Crystal record: Na4AgI5 (Immm)

This crystal was modelled from Na4LiI5 (Immm; itself a constructed crystal) by replacing Li by Ag.

The geometry is from HSE06 (our DFT code, 420 eV cutoff) under symmetry constraints. Single-point runs followed with G0W0@r2SCAN (VASP). Values from r2SCAN (our DFT code) follow a separate relaxation.

Computing times, on virtual CPUs of a shared AMD EPYC server
Method | k-points | One run
HSE06 (our DFT code) | 5×5×5 | 48 s on 8 CPUs
r2SCAN (our DFT code) | 5×5×5 | 82 s on 1 CPU
SCAN (GPAW) | 5×5×5 | not given
mTASK (VASP) | 5×5×5 | not given
DD-RSH-CAM (our DFT code) | 3×3×3 | 84 s on 2 CPUs
G0W0@r2SCAN (VASP) | 3×3×3 | not given
evGW0@r2SCAN (VASP) | 2×2×2 | not given
One run is the wall time to compute the 10-atom cell from scratch, at fixed geometry with those k-points, plus any analysis of its bands, orbitals and charges, which differs between methods. One run of DD-RSH-CAM (our DFT code) leaves out the run for its permittivity.

The G0W0@r2SCAN k-mesh misses a band edge, which was reached by a step of 0.25 eV along the r2SCAN bands. Spin-orbit coupling is left out of the properties listed below, though the crystal holds I. The formation energy's elemental references include the I2 molecule.

Orthorhombic, Immm (No. 71), with a = 4.530 Å, b = 6.430 Å, c = 22.656 Å
Ag 2a (0, 0, 0)
Na 4i (0, 0, 0.1975), 4i (0, 0, 0.4015)
I 2d (0, 1/2, 0), 4j (1/2, 0, 0.0935), 4j (0, 1/2, 0.2005)

Na has 6 I at 3.18 to 3.27 Å; Ag has 6 I at 3.10 to 3.22 Å.

Property | Method and value
Band gap (eV) | HSE06 gives 3.46, G0W0@r2SCAN gives 4.16, r2SCAN gives 2.94
Formation energy (eV/atom) | HSE06 gives −1.252, r2SCAN gives −1.351
Volume per atom (Å³) | HSE06 gives 32.99, r2SCAN gives 32.56
Harmonic-mean electron mass (m_e) | r2SCAN gives 0.349
Harmonic-mean hole mass (m_e) | r2SCAN gives 1.29
Highest TO phonon at Γ (cm⁻¹) | HSE06 gives 160, r2SCAN gives 164

In HSE06 the gap is indirect. The self-consistent evGW0@r2SCAN in the program VASP gives a band gap of 4.34 eV. mTASK in the program VASP disagrees on the harmonic-mean electron mass, giving 0.939 m_e.

At 0 K, HSE06 finds it unstable, with imaginary vibration at the zone centre (down to 26i cm⁻¹).